Relaxed point defects in Cd2Ta2O7 (Fd-3m)

Each is one defect in a periodic cell, named by the atoms that it adds and removes. Nearby atoms may have rearranged, and its site needn't be the most stable one. Unless it was free, the lattice is the bulk crystal's, which may come from another functional.

One interstitial H atom (Cd16HO56Ta16, charge +1), loosely relaxed in r2SCAN:
89
Lattice="0 10.3915 0 -10.3915 0 0 0 0 10.3915" pbc="T T T"
O -1.295 3.894 0.728
O -6.497 9.097 0.728
O -5.879 1.296 1.289
O -1.769 1.286 1.287
O -3.878 3.285 1.303
O -9.096 4.512 1.29
O -7.107 6.513 1.303
O -3.913 6.478 1.291
O -0.693 6.515 1.278
O -9.106 8.622 1.286
O -3.877 9.699 1.278
O -8.788 1.602 1.607
O -6.506 3.885 1.872
O -1.29 9.102 1.859
H -8.223 2.165 2.175
Ta -5.2 2.587 2.586
Cd -0.207 2.633 2.629
Ta -7.804 5.191 2.586
Cd -2.648 5.201 2.61
Cd -5.189 7.744 2.61
Ta -0.01 7.788 2.583
Cd -7.76 10.182 2.629
Ta -2.603 10.382 2.583
O -3.883 1.301 3.288
O -9.089 6.509 3.288
O -1.301 0.733 3.898
O -6.513 1.879 3.877
O -8.514 3.88 3.878
O -4.497 3.891 3.892
O -1.369 3.95 3.949
O -6.5 5.894 3.892
O -1.3 7.113 3.877
O -6.441 9.022 3.949
O -9.659 9.091 3.898
O -3.279 9.091 3.877
O -9.1 1.293 4.511
O -3.901 6.49 4.474
Ta -7.805 2.587 5.19
Cd -2.647 2.607 5.201
Ta -5.204 5.187 5.189
Cd -0.014 5.198 5.2
Cd -7.783 7.745 5.201
Ta -2.603 7.789 5.192
Cd -5.194 10.378 5.199
Ta -0.008 10.383 5.178
O -6.501 3.891 5.892
O -1.307 9.084 5.891
O -7.105 1.299 6.506
O -3.914 1.289 6.479
O -0.693 1.278 6.516
O -9.092 3.286 6.507
O -3.901 4.472 6.491
O -9.103 6.478 6.479
O -5.919 6.491 6.491
O -1.893 6.473 6.473
O -3.919 8.499 6.473
O -9.114 9.699 6.516
O -1.299 3.877 7.118
O -6.515 9.091 7.117
Cd -5.19 2.606 7.746
Cd -7.785 5.201 7.746
Ta -0.008 2.581 7.789
Ta -2.602 5.191 7.79
Ta -5.2 7.789 7.79
Cd -0.02 7.756 7.754
Ta -7.81 10.384 7.789
Cd -2.635 10.372 7.755
O -3.918 6.473 8.502
O -9.101 1.29 8.627
O -6.44 3.951 9.02
O -1.387 9.005 9.002
O -6.492 0.734 9.089
O -1.289 1.856 9.101
O -9.658 3.898 9.09
O -3.277 3.878 9.094
O -1.307 5.895 9.085
O -6.513 7.114 9.094
O -8.535 9.104 9.102
O -4.496 9.084 9.086
O -3.876 1.28 9.694
O -9.112 6.516 9.694
Cd -7.757 2.635 10.19
Cd -0.124 10.263 10.267
Ta -2.601 2.581 10.382
Cd -5.192 5.198 10.378
Ta -0.007 5.18 10.382
Ta -7.81 7.79 10.382
Cd -2.637 7.754 10.368
Ta -5.211 10.384 10.382

One interstitial H atom (Cd16HO56Ta16, charge -1), loosely relaxed in r2SCAN:
89
Lattice="0 10.3915 0 -10.3915 0 0 0 0 10.3915" pbc="T T T"
Ta -5.225 0.01 0.006
Cd -7.661 2.702 0.012
Ta -10.361 5.141 0.018
O -1.272 3.824 0.719
O -6.567 9.12 0.702
H -9.432 0.991 0.975
O -1.944 1.217 1.209
O -9.171 8.446 1.182
O -5.906 1.324 1.301
O -3.887 3.309 1.298
O -0.702 6.426 1.3
O -7.06 6.51 1.317
O -3.898 6.471 1.309
O -3.969 9.675 1.311
O -9.075 4.49 1.351
O -8.842 1.549 1.557
O -6.479 3.91 1.906
O -1.386 8.999 1.858
Ta -5.169 2.598 2.608
Ta -7.767 5.221 2.622
Cd -2.593 5.203 2.604
Cd -5.167 7.785 2.595
Ta -0.001 7.788 2.568
Ta -2.59 10.373 2.571
Cd -10.375 2.714 2.721
Cd -7.687 10.369 2.689
O -3.888 1.29 3.301
O -9.06 6.537 3.307
O -1.27 0.713 3.812
O -9.683 9.16 3.77
O -6.48 1.892 3.905
O -8.484 3.937 3.946
O -4.47 3.893 3.903
O -1.327 3.944 3.943
O -6.471 5.907 3.924
O -1.275 7.075 3.891
O -6.437 9.049 3.927
O -3.305 9.085 3.892
O -9.08 1.341 4.498
O -3.871 6.483 4.48
Ta -10.37 0.012 5.156
Ta -7.769 2.605 5.223
Cd -2.582 2.595 5.215
Cd -10.387 5.205 5.217
Ta -5.163 5.191 5.207
Cd -7.756 7.779 5.216
Ta -2.579 7.793 5.183
Cd -5.175 10.377 5.202
O -1.269 9.096 5.838
O -6.452 3.888 5.92
O -0.719 1.325 6.407
O -9.039 9.657 6.375
O -7.062 1.287 6.502
O -3.905 1.3 6.474
O -9.05 3.301 6.544
O -3.853 4.478 6.487
O -9.059 6.466 6.479
O -5.874 6.479 6.507
O -1.862 6.496 6.487
O -3.871 8.498 6.49
O -1.262 3.904 7.065
O -6.472 9.07 7.051
Cd -0.012 7.716 7.722
Cd -2.647 10.363 7.728
Cd -5.172 2.593 7.781
Ta -0.002 2.568 7.793
Cd -7.758 5.201 7.784
Ta -2.565 5.188 7.795
Ta -5.177 7.794 7.797
Ta -7.798 10.355 7.773
O -9.192 1.162 8.405
O -3.835 6.524 8.486
O -1.477 8.891 8.89
O -1.387 1.87 9.001
O -8.504 8.961 8.973
O -6.59 0.698 9.123
O -6.43 3.932 9.053
O -3.304 3.924 9.099
O -1.237 5.837 9.082
O -6.437 7.058 9.11
O -4.532 9.12 9.084
O -9.664 3.755 9.169
O -3.984 1.34 9.661
O -9.016 6.367 9.673
Cd -0.208 10.131 10.149
Ta -2.6 2.579 10.374
Cd -5.166 5.196 10.389
Cd -2.634 7.721 10.371
Ta -7.794 7.768 10.37

One interstitial H atom (Cd16HO56Ta16, atomic moments summing to 0.6 μB), relaxed in r2SCAN:
89
Lattice="0 10.3915 0 -10.3915 0 0 0 0 10.3915" pbc="T T T"
Ta -5.234 0.012 0.009
Cd -7.653 2.713 0.019
Ta -10.358 5.134 0.02
O -1.267 3.812 0.72
O -6.581 9.127 0.705
H -9.429 0.987 0.98
O -1.922 1.201 1.194
O -9.192 8.465 1.161
O -5.919 1.328 1.306
O -3.878 3.299 1.302
O -0.7 6.416 1.305
O -7.074 6.519 1.32
O -3.9 6.47 1.309
O -3.98 9.677 1.316
O -9.073 4.477 1.357
O -8.843 1.542 1.551
O -1.389 8.998 1.828
O -6.472 3.92 1.899
Ta -5.166 2.602 2.61
Ta -7.766 5.225 2.625
Cd -2.59 5.204 2.603
Cd -5.165 7.786 2.598
Ta -0.002 7.792 2.56
Ta -2.59 10.372 2.566
Cd -10.367 2.72 2.728
Cd -7.675 10.383 2.707
O -3.882 1.292 3.289
O -9.06 6.545 3.296
O -1.266 0.718 3.801
O -9.676 9.167 3.756
O -6.475 1.891 3.913
O -4.468 3.896 3.905
O -1.325 3.945 3.944
O -6.468 5.911 3.924
O -1.276 7.087 3.886
O -6.433 9.051 3.933
O -3.295 9.086 3.889
O -8.488 3.946 3.955
O -9.077 1.346 4.484
O -3.869 6.487 4.484
Ta -10.367 0.014 5.147
Ta -7.768 2.608 5.226
Cd -2.582 2.6 5.216
Cd -10.387 5.206 5.215
Ta -5.161 5.194 5.21
Cd -7.755 7.779 5.216
Ta -2.576 7.794 5.181
Cd -5.171 10.379 5.201
O -1.267 9.101 5.836
O -6.451 3.89 5.922
O -0.713 1.324 6.402
O -9.04 9.658 6.369
O -7.078 1.289 6.508
O -3.905 1.303 6.471
O -3.855 4.479 6.493
O -9.057 6.463 6.474
O -5.877 6.481 6.512
O -1.854 6.497 6.487
O -3.868 8.504 6.492
O -9.047 3.288 6.554
O -1.262 3.897 7.077
O -6.474 9.074 7.063
Cd -0.012 7.709 7.711
Cd -2.654 10.36 7.719
Cd -5.166 2.598 7.785
Ta -0.002 2.558 7.796
Cd -7.757 5.2 7.784
Ta -2.562 5.189 7.795
Ta -5.173 7.796 7.799
Ta -7.803 10.354 7.774
O -9.214 1.138 8.441
O -3.835 6.523 8.498
O -1.478 8.887 8.886
O -1.393 1.847 8.997
O -8.522 8.956 8.967
O -6.599 0.703 9.124
O -6.427 3.935 9.056
O -3.292 3.919 9.099
O -1.234 5.836 9.086
O -6.44 7.071 9.112
O -4.532 9.124 9.088
O -9.659 3.745 9.173
O -3.992 1.342 9.669
O -9.015 6.36 9.677
Cd -0.219 10.118 10.132
Ta -2.599 2.572 10.373
Cd -5.163 5.199 10.387
Cd -2.642 7.715 10.367
Ta -7.799 7.769 10.367

One interstitial Li atom (Cd32LiO112Ta32, charge +1), relaxed in r2SCAN:
177
Lattice="-10.3915 0 10.3915 0 10.3915 10.3915 -10.3915 10.3915 0" pbc="T T T"
O -1.882 1.306 1.287
O -3.888 3.314 1.29
O -7.076 6.503 1.289
O -9.083 8.509 1.287
Ta -2.579 0.018 2.59
Ta -5.187 2.608 2.59
Cd -0.001 2.592 2.59
Ta -7.781 5.203 2.589
Ta -10.371 7.812 2.59
Cd -7.799 10.389 2.591
O -3.891 1.302 3.294
O -9.087 6.5 3.294
O -4.474 3.903 3.889
O -1.286 3.904 3.888
O -6.486 5.915 3.888
O -9.676 9.098 3.892
O -6.484 9.103 3.887
O -11.684 11.104 3.893
O -3.886 6.502 4.478
O -9.092 11.691 4.485
Cd -5.193 0.026 5.206
Ta -7.785 2.605 5.188
Cd -2.589 2.611 5.182
Cd -10.364 5.197 5.206
Ta -5.187 5.203 5.184
Cd -0.001 5.202 5.201
Cd -7.779 7.802 5.181
Ta -10.392 10.389 5.199
Cd -5.188 10.389 5.201
Ta -7.803 12.981 5.205
O -6.486 3.905 5.89
O -11.69 9.091 5.887
O -7.076 1.306 6.487
O -9.085 3.315 6.487
O -3.891 4.499 6.49
O -12.277 6.497 6.481
O -9.083 6.516 6.484
O -5.891 6.5 6.489
O -1.882 6.505 6.486
O -14.284 8.505 6.48
O -3.884 8.51 6.485
O -9.091 9.686 6.494
O -14.267 11.7 6.485
O -11.098 11.69 6.495
O -7.083 11.691 6.496
O -9.093 13.701 6.495
O -6.489 9.099 7.079
O -11.685 14.292 7.08
Ta -7.788 0.008 7.785
Ta -10.383 2.603 7.786
Cd -5.194 2.587 7.766
Ta -12.973 5.204 7.787
Cd -7.804 5.197 7.766
Ta -2.579 5.203 7.775
Ta -15.579 7.809 7.786
Cd -10.384 7.804 7.786
Ta -5.187 7.812 7.774
Cd -12.978 10.399 7.786
Ta -7.796 10.39 7.795
Ta -10.394 12.985 7.796
Cd -5.188 12.983 7.795
Cd -7.799 15.594 7.795
O -9.084 1.307 8.498
O -14.287 6.495 8.476
O -3.883 6.508 8.508
O -9.092 11.69 8.5
O -6.513 3.877 9.039
O -9.678 3.905 9.082
O -11.683 5.915 9.086
O -6.476 7.083 9.086
O -14.866 9.1 9.084
O -11.683 9.099 9.085
O -8.484 9.091 9.093
O -4.479 9.097 9.087
O -1.297 9.092 9.092
O -16.877 11.103 9.082
O -6.49 11.103 9.087
O -11.692 12.298 9.094
O -13.699 14.307 9.089
O -9.677 14.292 9.087
O -6.485 14.296 9.081
O -11.685 16.301 9.087
O -9.079 6.497 9.679
O -14.286 11.705 9.681
O -3.885 11.698 9.676
O -9.084 16.897 9.675
Cd -5.166 5.229 10.172
Cd -10.386 0.004 10.382
Ta -12.98 2.612 10.382
Cd -7.793 2.598 10.372
Cd -15.579 5.203 10.384
Ta -10.384 5.203 10.375
Ta -18.17 7.802 10.382
Cd -12.98 7.801 10.383
Ta -7.776 7.786 10.397
Ta -15.578 10.397 10.375
Cd -10.384 10.399 10.38
Ta -5.187 10.409 10.373
Ta -12.997 13.007 10.399
Cd -7.779 13.002 10.383
Ta -10.372 15.594 10.373
Cd -12.997 18.176 10.4
O -11.681 3.906 11.092
O -16.874 9.101 11.091
O -6.475 9.095 11.101
O -11.686 14.307 11.102
O -9.078 4.468 11.673
O -14.275 6.508 11.677
O -11.074 6.495 11.69
O -7.082 6.487 11.689
O -9.077 8.505 11.687
O -14.286 9.708 11.688
O -3.883 9.677 11.677
O -19.479 11.695 11.682
O -16.315 11.703 11.672
O -12.278 11.704 11.688
O -9.083 11.7 11.67
O -5.892 11.693 11.685
O -14.291 13.702 11.696
O -9.087 14.891 11.684
O -11.105 16.899 11.677
O -14.35 16.824 11.752
O -11.681 9.099 12.269
O -6.487 14.294 12.268
O -16.82 14.352 12.304
O -11.684 19.488 12.274
Li -15.457 15.71 12.861
Cd -12.982 5.202 12.981
Ta -7.838 5.196 12.987
Cd -15.579 7.8 12.981
Ta -10.383 7.809 12.981
Cd -5.163 8.009 12.959
Ta -12.972 10.397 12.98
Cd -7.803 10.417 12.988
Ta -15.586 12.94 12.989
Cd -10.364 12.978 12.988
Cd -12.768 15.618 12.957
O -9.075 6.514 13.717
O -14.269 11.702 13.718
O -14.902 14.352 14.222
O -16.816 16.272 14.218
O -11.679 7.091 14.278
O -13.688 9.1 14.277
O -9.677 9.103 14.28
O -6.512 9.144 14.307
O -11.679 11.103 14.28
O -16.887 12.284 14.29
O -6.486 12.293 14.28
O -18.889 14.288 14.29
O -11.636 14.268 14.307
O -8.487 14.297 14.28
O -11.684 17.474 14.269
O -13.698 19.487 14.269
O -9.085 11.697 14.87
O -14.288 16.88 14.875
Ta -12.979 7.801 15.572
Cd -7.793 7.813 15.587
Ta -10.383 10.399 15.582
Cd -12.969 12.989 15.587
Ta -15.585 15.587 15.632
Ta -12.995 18.177 15.569
O -11.682 9.1 16.288
O -16.888 14.289 16.291
O -9.083 9.687 16.878
O -14.28 11.696 16.881
O -11.096 11.698 16.878
O -14.27 14.86 16.872
O -19.479 16.895 16.881
O -16.315 16.906 16.869
O -11.68 14.296 17.472
O -16.877 19.494 17.472
Cd -10.386 7.803 18.18
Cd -12.979 10.396 18.18
O -11.682 12.287 19.476
O -13.689 14.298 19.474
O -16.876 17.483 19.473
O -18.885 19.491 19.476

One interstitial Al atom (AlCd16O56Ta16, charge +3), loosely relaxed in r2SCAN:
89
Lattice="0 10.3915 0 -10.3915 0 0 0 0 10.3915" pbc="T T T"
Ta -5.304 10.283 0.034
Ta -0.112 5.084 0.097
O -1.437 3.759 0.743
O -6.567 9.02 0.747
O -8.988 1.176 1.206
O -1.929 1.378 1.211
O -3.819 3.266 1.211
O -4.02 6.6 1.206
O -5.829 1.27 1.35
O -7.163 6.445 1.311
O -9.142 8.425 1.311
O -3.926 9.759 1.349
O -9.17 4.387 1.355
O -0.808 6.419 1.354
O -1.332 9.052 1.85
O -6.537 3.863 1.851
Al -2.326 2.87 2.243
Ta -5.246 2.644 2.563
Ta -7.827 5.184 2.615
Cd -5.324 7.794 2.569
Ta -0.012 7.76 2.614
Cd -7.793 10.263 2.569
Ta -2.551 10.341 2.563
Cd -9.947 2.484 2.681
Cd -2.711 5.64 2.681
O -3.489 1.707 3.192
O -9.227 6.36 3.337
O -1.48 3.716 3.544
O -1.073 0.713 3.668
O -4.483 4.123 3.668
O -8.466 3.812 3.926
O -6.578 5.897 3.911
O -1.384 7.123 3.924
O -9.691 9.01 3.911
O -6.518 9.07 3.925
O -6.244 1.868 3.996
O -3.327 9.344 3.996
O -8.881 1.219 4.45
O -3.977 6.707 4.45
Ta -10.338 0.046 5.13
Ta -5.15 5.25 5.13
Ta -7.647 2.565 5.241
Cd -10.331 5.254 5.208
Cd -7.787 7.801 5.247
Ta -2.631 7.94 5.241
Cd -2.599 2.598 5.328
Cd -5.242 10.345 5.267
O -6.338 3.864 5.859
O -1.332 9.25 5.858
O -0.65 1.465 6.278
O -3.73 4.546 6.278
O -3.926 1.27 6.52
O -8.918 3.328 6.534
O -9.07 6.517 6.541
O -5.892 6.482 6.479
O -1.868 6.669 6.533
O -9.105 9.695 6.479
O -7.049 1.275 6.561
O -3.921 8.538 6.56
O -1.158 4.038 6.917
O -6.519 9.068 7.113
Cd -5.276 2.562 7.747
Ta -10.316 2.651 7.696
Ta -2.545 5.272 7.695
Cd -2.634 10.312 7.747
Cd -7.787 5.205 7.808
Ta -5.242 7.75 7.815
Cd -10.383 7.799 7.808
Ta -7.838 10.345 7.815
O -9.145 1.281 8.44
O -3.914 6.444 8.44
O -1.347 1.835 8.869
O -3.36 3.849 8.868
O -9.787 3.838 9.129
O -6.505 3.888 9.07
O -1.357 5.8 9.128
O -6.554 7.027 9.092
O -8.56 9.032 9.091
O -1.308 9.083 9.069
O -6.592 0.668 9.18
O -4.528 8.997 9.179
O -3.986 1.21 9.59
O -9.185 6.401 9.763
Ta -2.702 2.495 10.001
Cd -7.79 2.56 10.316
Cd -5.222 5.206 10.344
Cd -2.636 7.797 10.316
Cd -10.382 10.365 10.344
Ta -7.897 7.69 10.363

One interstitial Mg atom (Cd16MgO56Ta16, charge +2), loosely relaxed in r2SCAN:
89
Lattice="0 10.3915 0 -10.3915 0 0 0 0 10.3915" pbc="T T T"
Ta -0.081 5.059 0.121
O -1.366 3.712 0.745
O -6.595 9.028 0.704
O -1.988 1.216 1.129
O -8.999 1.204 1.222
O -3.859 3.223 1.222
O -3.96 6.559 1.249
O -9.169 8.439 1.237
O -7.118 6.449 1.263
O -5.889 1.245 1.355
O -9.131 4.423 1.411
O -0.75 6.372 1.427
O -3.995 9.68 1.352
O -6.501 3.872 1.874
O -1.359 8.994 1.863
Mg -2.228 2.779 2.473
Ta -2.608 10.297 2.523
Ta -5.209 2.602 2.563
Ta -7.744 5.22 2.613
Ta -10.363 7.772 2.612
Cd -5.268 7.807 2.561
Cd -7.768 10.284 2.551
Cd -9.872 2.578 2.7
Cd -2.617 5.587 2.715
O -3.644 1.512 3.226
O -9.07 6.493 3.333
O -1.144 0.816 3.633
O -4.418 4.022 3.741
O -1.328 3.876 3.808
O -9.686 9.134 3.823
O -6.442 5.92 3.866
O -6.493 9.078 3.909
O -6.306 1.887 3.993
O -8.415 3.916 3.978
O -1.269 7.134 3.987
O -3.307 9.238 3.974
O -8.93 1.32 4.455
O -3.861 6.628 4.477
Ta -10.376 0.112 5.068
Ta -5.092 5.225 5.138
Cd -10.354 5.198 5.165
Cd -7.778 7.79 5.212
Cd -5.195 10.376 5.219
Ta -7.641 2.603 5.264
Ta -2.573 7.914 5.266
Cd -2.569 2.658 5.414
O -1.312 9.281 5.843
O -6.324 3.889 5.894
O -0.653 1.498 6.282
O -3.711 4.552 6.35
O -5.852 6.494 6.447
O -9.103 9.744 6.397
O -3.915 1.282 6.525
O -9.078 6.494 6.494
O -7.044 1.292 6.565
O -8.925 3.324 6.58
O -1.852 6.678 6.612
O -3.895 8.546 6.554
O -1.161 4.041 7.053
O -6.517 9.07 7.083
Ta -10.328 2.632 7.745
Cd -5.245 2.565 7.788
Cd -7.781 5.202 7.791
Ta -2.542 5.268 7.784
Cd -10.377 7.79 7.789
Ta -5.231 7.762 7.79
Ta -7.863 10.331 7.76
Cd -2.627 10.337 7.777
O -9.182 1.223 8.461
O -3.921 6.466 8.484
O -1.386 1.845 8.878
O -3.354 3.866 8.95
O -6.557 7.029 9.045
O -8.567 8.977 9.002
O -6.497 3.891 9.08
O -1.308 9.076 9.072
O -6.632 0.656 9.161
O -9.737 3.792 9.19
O -1.36 5.827 9.218
O -4.538 9.021 9.155
O -4.026 1.241 9.602
O -9.165 6.367 9.749
Ta -2.694 2.494 10.126
Cd -7.78 2.551 10.313
Ta -7.889 7.693 10.327
Cd -2.631 7.784 10.323
Cd -5.188 5.184 10.368
Ta -5.323 10.311 10.39
Cd -0.019 10.38 10.366

One interstitial B atom (BCd16O56Ta16, charge +3), loosely relaxed in r2SCAN:
89
Lattice="0 10.3915 0 -10.3915 0 0 0 0 10.3915" pbc="T T T"
Ta -0.061 5.177 0.002
Ta -5.215 10.331 0.003
O -1.241 3.742 0.709
O -6.649 9.151 0.707
O -1.891 1.106 1.227
O -5.957 1.38 1.215
O -3.847 3.166 1.233
O -9.012 4.433 1.217
O -7.222 6.541 1.23
O -9.283 8.5 1.228
O -9.079 1.311 1.276
O -0.682 6.271 1.528
O -4.119 9.706 1.526
O -4.432 5.957 1.827
O -6.197 4.194 1.922
O -1.556 8.833 1.872
Ta -5.131 2.459 2.531
Ta -7.93 5.258 2.529
Cd -7.849 0.008 2.591
Cd -10.382 2.541 2.591
Ta -0.049 7.794 2.622
Ta -2.596 10.339 2.62
B -5.267 5.123 2.664
Cd -2.415 5.124 2.662
Cd -5.259 7.975 2.669
O -3.809 1.391 3.358
O -8.995 6.584 3.357
O -4.519 4.197 3.591
O -6.191 5.872 3.591
O -1.256 0.676 3.826
O -6.444 1.977 3.847
O -8.413 3.951 3.849
O -9.715 9.137 3.825
O -1.203 3.832 3.961
O -6.558 9.188 3.961
O -1.223 7.088 4.06
O -3.303 9.162 4.056
O -9.05 1.345 4.436
O -3.834 6.553 4.617
Ta -10.352 0.039 5.165
Ta -7.763 2.629 5.168
Cd -2.507 2.559 5.236
Cd -7.832 7.884 5.236
Cd -5.188 0.01 5.251
Cd -10.382 5.202 5.252
Ta -5.128 5.263 5.326
Ta -2.556 7.833 5.3
O -6.44 3.949 5.818
O -1.232 9.16 5.942
O -0.668 1.393 6.405
O -3.805 4.434 6.394
O -5.957 6.586 6.393
O -8.999 9.723 6.404
O -7.029 1.343 6.455
O -3.873 1.311 6.482
O -9.047 3.362 6.456
O -9.08 6.518 6.481
O -1.891 6.568 6.692
O -3.823 8.498 6.689
O -1.256 3.97 7.119
O -6.421 9.134 7.117
Cd -2.516 0.075 7.718
Cd -10.317 7.875 7.718
Ta -7.758 0.038 7.758
Cd -5.191 2.543 7.781
Ta -10.353 2.633 7.758
Cd -7.849 5.201 7.781
Ta -2.601 5.173 7.845
Ta -5.217 7.791 7.845
O -8.998 1.393 8.464
O -4.135 6.257 8.463
O -1.23 1.852 9.03
O -3.306 3.731 9.017
O -6.562 3.83 8.998
O -6.66 7.084 9.016
O -8.539 9.16 9.028
O -1.172 9.22 8.966
O -6.42 0.671 9.054
O -9.72 3.971 9.056
O -1.572 5.923 9.359
O -4.468 8.821 9.356
O -3.82 1.094 9.685
O -9.297 6.571 9.686
Cd -5.269 5.129 10.207
Cd -2.411 7.982 10.215
Cd -10.315 0.075 10.31
Cd -7.834 2.556 10.3
Ta -7.899 7.83 10.35
Ta -2.562 2.491 10.35

One interstitial Fe atom (Cd16FeO56Ta16, charge +2, atomic moments summing to 3.9 μB), relaxed in r2SCAN:
89
Lattice="0 10.3915 0 -10.3915 0 0 0 0 10.3915" pbc="T T T"
Cd -0.013 0.015 0.007
Ta -0.048 5.222 0.032
Ta -2.666 2.656 0.063
O -6.41 8.931 0.637
O -1.347 3.907 0.8
O -7.134 6.324 1.034
O -3.847 9.593 1.239
O -9.12 1.298 1.304
O -1.959 1.288 1.312
O -9.106 4.466 1.322
O -3.897 6.492 1.297
O -9.02 8.516 1.276
O -5.952 1.115 1.372
O -3.985 3.292 1.402
O -0.617 6.459 1.469
O -6.492 3.77 1.947
O -1.209 9.073 1.895
Fe -4.695 5.029 2.098
Ta -7.774 5.189 2.521
Cd -7.847 0.014 2.614
Cd -10.379 2.578 2.62
Ta -10.24 7.855 2.644
Cd -5.197 8.013 2.59
Ta -2.553 10.326 2.566
Ta -5.288 2.339 2.699
Cd -2.147 5.323 2.79
O -8.789 6.66 3.303
O -3.956 1.113 3.353
O -6.062 5.861 3.468
O -3.237 8.925 3.802
O -1.341 0.689 3.901
O -4.534 3.765 3.912
O -8.454 4.037 3.941
O -9.635 9.219 3.889
O -6.522 9.174 3.92
O -6.58 1.846 3.996
O -1.177 3.824 4.038
O -1.052 7.09 4.041
O -9.18 1.453 4.521
O -3.628 6.32 4.544
Cd -5.215 0.014 5.246
Ta -0.019 0.083 5.217
Cd -2.596 2.586 5.237
Ta -5.122 5.192 5.178
Ta -2.511 7.788 5.21
Cd -7.825 7.893 5.222
Ta -7.864 2.707 5.267
Cd -10.353 5.198 5.311
O -6.543 4.041 5.858
O -1.271 9.135 5.923
O -5.9 6.665 6.195
O -3.88 8.524 6.415
O -3.909 1.305 6.517
O -0.757 1.355 6.521
O -3.935 4.481 6.531
O -9.109 6.569 6.509
O -9.078 9.77 6.472
O -7.128 1.458 6.593
O -9.158 3.39 6.555
O -1.874 6.57 6.652
O -6.493 9.225 7.039
O -1.353 3.945 7.156
Ta -5.244 7.863 7.64
Cd -2.611 0.023 7.8
Ta -7.829 0.08 7.81
Cd -5.224 2.583 7.781
Cd -7.913 5.198 7.756
Ta -2.632 5.231 7.844
Cd -0.001 7.876 7.79
Ta -0.078 2.617 7.861
O -4.052 6.491 8.43
O -9.147 1.341 8.542
O -6.635 7.091 8.845
O -6.639 3.827 8.974
O -4.501 9.096 8.994
O -6.531 0.694 9.149
O -1.375 1.952 9.14
O -9.757 3.931 9.143
O -8.53 9.123 9.057
O -1.308 9.146 9.092
O -3.399 3.929 9.155
O -1.489 5.922 9.29
O -9.24 6.554 9.665
O -3.94 1.311 9.75
Cd -5.384 5.326 9.938
Ta -7.81 7.784 10.301
Ta -5.18 10.339 10.344
Cd -7.848 2.588 10.383
Cd -2.598 7.843 10.359

One interstitial Fe atom (Cd16FeO56Ta16, charge +4, atomic moments summing to 3.8 μB), loosely relaxed in r2SCAN:
89
Lattice="0 10.3915 0 -10.3915 0 0 0 0 10.3915" pbc="T T T"
Ta -0.026 5.26 0.008
Ta -2.635 2.714 0.07
O -6.265 8.864 0.61
O -1.366 3.999 0.836
O -7.064 6.277 1.046
O -3.708 9.538 1.077
O -9.122 1.306 1.309
O -9.124 4.476 1.321
O -8.888 8.486 1.33
O -5.998 1.05 1.362
O -2.038 1.398 1.402
O -0.64 6.553 1.404
O -4.092 6.165 1.457
O -4.005 3.412 1.551
O -6.448 3.768 1.948
O -1.069 9.184 1.856
Fe -4.807 4.841 2.381
Ta -7.828 5.172 2.505
Ta -2.514 10.287 2.523
Cd -0.017 2.534 2.636
Ta -10.201 7.866 2.621
Cd -5.231 8.013 2.59
Cd -7.897 10.378 2.634
Ta -5.324 2.174 2.704
Cd -2.067 5.294 2.734
O -3.998 1.004 3.348
O -8.766 6.639 3.305
O -6.003 5.807 3.448
O -3.229 8.8 3.642
O -1.388 0.649 3.924
O -4.581 3.727 3.938
O -8.433 3.996 3.919
O -9.641 9.188 3.932
O -6.544 9.162 3.932
O -6.615 1.811 3.988
O -1.03 7.061 3.99
O -1.181 3.801 4.054
O -9.222 1.425 4.541
O -3.614 6.186 4.483
Ta -2.531 7.72 5.12
Ta -0.059 0.042 5.236
Cd -2.571 2.553 5.245
Cd -7.847 7.901 5.244
Ta -7.915 2.675 5.278
Cd -10.376 5.201 5.319
Ta -5.134 5.17 5.305
Cd -5.246 10.379 5.284
O -6.563 4.004 5.847
O -1.341 9.096 5.871
O -5.918 6.65 6.204
O -3.943 8.463 6.273
O -3.927 1.32 6.507
O -9.106 6.548 6.512
O -9.15 9.74 6.535
O -0.792 1.328 6.555
O -7.161 1.429 6.586
O -9.197 3.383 6.555
O -1.905 6.528 6.585
O -3.994 4.505 6.652
O -6.533 9.196 7.041
O -1.403 3.929 7.209
Ta -5.217 7.888 7.624
Cd -2.571 0.02 7.703
Ta -7.851 0.058 7.823
Cd -5.259 2.543 7.807
Cd -7.908 5.203 7.781
Cd -10.362 7.878 7.754
Ta -0.088 2.614 7.862
Ta -2.611 5.274 7.873
O -3.957 6.634 8.518
O -9.174 1.332 8.561
O -6.569 7.075 8.839
O -4.457 9.259 8.827
O -6.641 3.825 8.989
O -1.228 9.206 9.005
O -6.53 0.686 9.14
O -8.483 9.115 9.113
O -1.409 1.993 9.188
O -9.795 3.93 9.151
O -1.422 6.013 9.248
O -3.406 4.055 9.263
O -9.154 6.529 9.684
O -4.024 1.461 9.867
Cd -5.339 5.299 9.95
Cd -2.526 7.916 10.219
Ta -7.726 7.755 10.31
Ta -5.142 10.337 10.286
Cd -10.332 0.01 10.362
Cd -7.854 2.563 10.361
